Relaxed structures: Fm-3m Pt(111) on P63/mmc Zr2N2S(0001)

7 cells of Pt(111) on 4 of Zr2N2S(0001), with [3-1-2] along [11-20]; the film is strained by −1.9% and −1.9% in the plane and +2.8% along its normal. The learned potential PET-MAD placed the film on the substrate, for up to three pairs of terminations. DFT then relaxed up to 6 Å on each side of the interface, with the rest of the substrate held and the rest of the film rigid, and the same atoms of each slab alone.

The interface (N32Pt42S16Zr32), relaxed in r2SCAN+rVV10:
122
Lattice="7.2234 0 0 -3.6117 6.2557 0 0 0 51.2" pbc="T T F"
N 1.808 1.052 6.721
N 5.42 1.052 6.721
N 0.002 4.18 6.721
N 3.614 4.18 6.721
Zr 0.002 2.092 7.26
Zr 3.614 2.092 7.26
Zr -1.804 5.22 7.26
Zr 1.808 5.22 7.26
S 0 0.002 9.134
S 3.612 0.002 9.134
S -1.806 3.13 9.134
S 1.806 3.13 9.134
Zr -0.003 2.085 11.03
Zr 3.609 2.085 11.03
Zr -1.809 5.213 11.03
Zr 1.803 5.213 11.03
N 1.806 1.043 11.465
N 5.418 1.043 11.465
N 0 4.17 11.465
N 3.612 4.17 11.465
N 0 2.085 13.206
N 3.612 2.085 13.206
N -1.806 5.213 13.206
N 1.806 5.213 13.206
Zr 1.806 1.043 13.651
Zr 5.418 1.043 13.651
Zr 0 4.17 13.651
Zr 3.612 4.17 13.651
S 0 0 15.546
S 3.612 0 15.546
S -1.806 3.128 15.546
S 1.806 3.128 15.546
Zr 1.806 1.043 17.441
Zr 5.418 1.043 17.441
Zr 0 4.17 17.441
Zr 3.612 4.17 17.441
N 0 2.085 17.886
N 3.612 2.085 17.886
N -1.806 5.213 17.886
N 1.806 5.213 17.886
N 1.806 1.043 19.627
N 5.418 1.043 19.627
N 0 4.17 19.627
N 3.612 4.17 19.627
Zr 0 2.085 20.072
Zr 3.612 2.085 20.072
Zr -1.806 5.213 20.072
Zr 1.806 5.213 20.072
S 0 0 21.967
S 3.612 0 21.967
S -1.806 3.128 21.967
S 1.806 3.128 21.967
Zr 0 2.085 23.862
Zr 3.612 2.085 23.862
Zr -1.806 5.213 23.862
Zr 1.806 5.213 23.862
N 1.806 1.043 24.307
N 5.418 1.043 24.307
N 0 4.17 24.307
N 3.612 4.17 24.307
N 3.61 2.091 26.048
N -1.806 5.209 26.045
N 1.807 5.211 26.039
N 0.002 2.084 26.051
Zr 1.809 1.038 26.479
Zr 5.415 1.041 26.484
Zr 0.004 4.171 26.492
Zr 3.61 4.174 26.486
S 0.022 6.244 28.345
S -1.794 3.131 28.416
S 1.794 3.149 28.408
S 3.602 6.22 28.369
Zr 1.834 0.96 30.151
Zr 5.401 1.103 30.231
Zr 3.59 4.193 30.338
Zr 0.047 4.078 30.378
N 0.073 1.918 30.705
N 3.514 2.091 30.692
N -1.733 5.15 30.678
N 1.765 5.331 30.737
Pt 0.317 0.988 32.645
Pt 3.001 1.807 32.696
Pt -1.257 5.382 32.684
Pt 1.415 6.137 32.693
Pt 5.509 2.698 32.89
Pt 0.865 3.563 32.998
Pt 3.458 4.449 33.003
Pt 3.512 0.253 35
Pt 6.078 1.145 35.14
Pt -2.684 5.679 35.145
Pt 1.461 2.037 35.168
Pt 4.012 2.937 35.25
Pt -0.654 3.856 35.239
Pt 1.94 4.737 35.281
Pt 1.966 0.555 37.471
Pt 4.531 1.435 37.49
Pt -0.116 2.334 37.505
Pt 2.459 3.228 37.545
Pt -2.182 4.139 37.522
Pt 0.391 5.04 37.521
Pt 2.993 5.925 37.513
Pt 0.394 0.852 39.823
Pt 2.973 1.746 39.823
Pt 5.553 2.639 39.823
Pt 0.91 3.533 39.823
Pt 3.489 4.427 39.823
Pt -1.154 5.321 39.823
Pt 1.426 6.214 39.823
Pt 3.492 0.254 42.139
Pt 6.072 1.148 42.139
Pt 1.428 2.041 42.139
Pt 4.008 2.935 42.139
Pt -0.636 3.829 42.139
Pt 1.944 4.722 42.139
Pt -2.7 5.616 42.139
Pt 1.941 0.55 44.495
Pt 4.52 1.444 44.495
Pt -0.123 2.338 44.495
Pt 2.457 3.231 44.495
Pt -2.187 4.125 44.495
Pt 0.393 5.019 44.495
Pt 2.973 5.912 44.495

The strained slab of Fm-3m Pt(111) alone (Pt42), relaxed in r2SCAN+rVV10:
42
Lattice="7.2234 0 0 -3.6117 6.2557 0 0 0 25.6" pbc="T T F"
Pt 0.403 0.877 7.006
Pt 2.982 1.771 7.006
Pt 5.562 2.665 7.006
Pt 0.919 3.558 7.006
Pt 3.498 4.452 7.007
Pt -1.145 5.346 7.007
Pt 1.435 6.239 7.006
Pt 3.522 0.267 9.34
Pt 6.102 1.16 9.34
Pt 1.459 2.054 9.34
Pt 4.038 2.948 9.341
Pt -0.606 3.841 9.341
Pt 1.974 4.735 9.341
Pt -2.669 5.629 9.341
Pt 1.986 0.549 11.652
Pt 4.566 1.442 11.652
Pt -0.078 2.336 11.652
Pt 2.502 3.23 11.652
Pt -2.142 4.123 11.652
Pt 0.438 5.017 11.652
Pt 3.018 5.911 11.652
Pt 0.448 0.837 13.956
Pt 3.028 1.73 13.956
Pt 5.608 2.624 13.956
Pt 0.964 3.518 13.956
Pt 3.544 4.412 13.956
Pt -1.1 5.305 13.956
Pt 1.48 6.199 13.956
Pt 3.546 0.239 16.271
Pt 6.126 1.132 16.271
Pt 1.482 2.026 16.271
Pt 4.062 2.92 16.271
Pt -0.582 3.813 16.271
Pt 1.998 4.707 16.271
Pt -2.645 5.601 16.271
Pt 1.995 0.535 18.628
Pt 4.575 1.429 18.628
Pt -0.069 2.322 18.628
Pt 2.511 3.216 18.628
Pt -2.133 4.109 18.628
Pt 0.447 5.003 18.628
Pt 3.027 5.897 18.628
